Relaxed structures: I4/mcm CsN3(112) on P42/mnm MgF2(100)

1 cell of CsN3(112) on 4 of MgF2(100), with [11-1] along [001]; the film is strained by −0.2% and −0.5% in the plane and +0.2% along its normal. The learned potential PET-MAD placed the film on the substrate, for up to three pairs of terminations. DFT then relaxed up to 6 Å on each side of the interface, with the rest of the substrate held and the rest of the film rigid, and the same atoms of each slab alone.

The interface (12 Cs, 64 F, 32 Mg and 36 N atoms), relaxed in r2SCAN+rVV10:
144
Lattice="6.0533 0 0 0 9.1727 0 0 0 50.4" pbc="T T F"
F 3.026 1.638 7.404
F 6.052 1.638 7.404
F 3.026 6.224 7.404
F 6.052 6.224 7.404
Mg 1.513 2.237 8.386
Mg 4.539 2.237 8.386
Mg 1.513 6.823 8.386
Mg 4.539 6.823 8.386
F 0 3.308 9.233
F 3.026 3.308 9.233
F 0 7.894 9.233
F 3.026 7.894 9.233
F 1.513 0.953 9.846
F 4.539 0.953 9.846
F 1.513 5.539 9.846
F 4.539 5.539 9.846
Mg 3.026 0.003 10.724
Mg 6.052 0.003 10.724
Mg 3.026 4.589 10.724
Mg 6.052 4.589 10.724
F 1.513 3.659 11.612
F 4.54 3.659 11.612
F 1.513 8.246 11.612
F 4.54 8.246 11.612
F 0 1.375 12.133
F 3.027 1.375 12.133
F 0 5.961 12.133
F 3.027 5.961 12.133
Mg 1.513 2.293 13.034
Mg 4.54 2.293 13.034
Mg 1.513 6.88 13.034
Mg 4.54 6.88 13.034
F 0 3.198 13.939
F 3.027 3.198 13.939
F 0 7.784 13.939
F 3.027 7.784 13.939
F 1.513 0.905 14.422
F 4.54 0.905 14.422
F 1.513 5.491 14.422
F 4.54 5.491 14.422
Mg 0 0 15.327
Mg 3.027 0 15.327
Mg 0 4.586 15.327
Mg 3.027 4.586 15.327
F 1.513 3.682 16.232
F 4.54 3.682 16.232
F 1.513 8.268 16.232
F 4.54 8.268 16.232
F 0 1.388 16.715
F 3.027 1.388 16.715
F 0 5.975 16.715
F 3.027 5.975 16.715
Mg 1.513 2.293 17.62
Mg 4.54 2.293 17.62
Mg 1.513 6.88 17.62
Mg 4.54 6.88 17.62
F 0 3.198 18.525
F 3.027 3.198 18.525
F 0 7.784 18.525
F 3.027 7.784 18.525
F 1.513 0.905 19.008
F 4.54 0.905 19.008
F 1.513 5.491 19.008
F 4.54 5.491 19.008
Mg 0 0 19.913
Mg 3.027 0 19.913
Mg 0 4.586 19.913
Mg 3.027 4.586 19.913
F 1.521 3.656 20.802
F 4.532 3.658 20.804
F 1.522 8.243 20.8
F 4.531 8.242 20.798
F 3.028 1.369 21.346
F 3.025 5.953 21.344
F 6.052 1.344 21.361
F 0.001 5.929 21.356
Mg 1.535 2.304 22.237
Mg 4.516 2.306 22.241
Mg 1.536 6.89 22.235
Mg 4.518 6.888 22.233
F 0 3.245 23.02
F 0 7.833 23.004
F 3.03 7.872 23.144
F 3.021 3.287 23.152
F 1.519 1.029 23.733
F 4.55 1.032 23.742
F 1.501 5.613 23.734
F 4.535 5.613 23.729
Mg 6.04 4.534 24.4
Mg 0.012 9.115 24.386
Mg 3.045 0.002 24.723
Mg 3.007 4.6 24.721
F 1.408 8.368 25.442
F 1.376 3.81 25.487
F 4.637 3.801 25.464
F 4.678 8.368 25.456
N 3.02 5.828 26.534
N 3.046 1.192 26.558
N 2.672 0.563 27.49
N 3.245 5.195 27.507
Cs 5.948 2.271 27.569
Cs 0.048 6.917 27.578
N 2.267 9.151 28.418
N 3.49 4.597 28.484
N 5.324 0.005 29.793
N 0.092 0.014 30.637
Cs 3.138 2.258 30.621
N 0.112 3.42 30.571
N 0.122 4.598 30.587
N 0.131 5.776 30.601
Cs 3.158 6.993 30.652
N 0.913 0.023 31.481
N 2.657 4.601 32.861
N 3.546 0.015 33.642
N 3.559 1.183 33.611
Cs 0.524 2.306 33.647
N 3.546 4.601 33.641
Cs 0.515 6.897 33.637
N 3.533 8.02 33.672
N 4.436 4.602 34.423
N 0.055 0.015 35.88
N 0.957 5.77 36.63
N 0.945 0.015 36.66
Cs 3.967 2.311 36.656
N 0.931 3.434 36.691
N 0.945 4.602 36.661
Cs 3.975 6.892 36.666
N 1.834 0.015 37.442
N 3.467 4.59 38.902
N 4.287 1.192 39.748
Cs 1.259 2.287 39.71
N 4.284 4.586 39.747
Cs 1.25 6.889 39.685
N 4.279 0.016 39.761
N 4.272 8.013 39.763
N 5.106 4.582 40.59
N 0.575 9.168 41.975
N 1.649 9.165 42.465
N 1.681 5.763 42.641
N 1.667 3.41 42.703
N 1.673 4.586 42.669
Cs 4.686 2.309 42.797
Cs 4.693 6.856 42.79
N 2.717 9.164 42.938

The strained slab of I4/mcm CsN3(112) alone (12 Cs and 36 N atoms), relaxed in r2SCAN+rVV10:
48
Lattice="6.0533 0 0 0 9.1727 0 0 0 28.8" pbc="T T F"
N 1.66 4.602 6.612
N 2.708 1.191 6.848
Cs 5.754 2.286 6.797
Cs 5.751 6.917 6.801
N 2.705 0.013 6.868
N 2.7 8.006 6.884
N 2.732 4.603 7.083
N 3.809 4.604 7.57
N 5.313 0.015 8.985
N 0.106 0.013 9.806
Cs 3.115 2.32 9.821
N 0.091 3.416 9.808
N 0.095 4.594 9.804
N 0.098 5.771 9.802
Cs 3.122 6.88 9.841
N 0.95 0.012 10.626
N 2.583 4.591 12.08
N 3.485 1.173 12.83
N 3.473 0.005 12.861
Cs 0.45 2.296 12.866
N 3.473 4.591 12.86
Cs 0.442 6.887 12.856
N 3.459 8.01 12.892
N 4.362 4.592 13.642
N 6.035 0.004 15.099
N 0.884 5.76 15.849
N 0.871 0.005 15.879
Cs 3.893 2.301 15.875
N 0.858 3.424 15.911
N 0.871 4.592 15.88
Cs 3.902 6.882 15.885
N 1.76 0.005 16.661
N 3.393 4.58 18.122
Cs 1.186 2.277 18.929
Cs 1.176 6.879 18.904
N 4.205 0.006 18.98
N 4.213 1.181 18.967
N 4.21 4.576 18.966
N 4.198 8.003 18.982
N 5.032 4.572 19.809
N 0.502 9.157 21.194
N 1.576 9.155 21.684
N 1.594 3.4 21.922
N 1.6 4.576 21.889
N 1.607 5.753 21.86
Cs 4.613 2.299 22.016
Cs 4.619 6.846 22.009
N 2.644 9.154 22.157
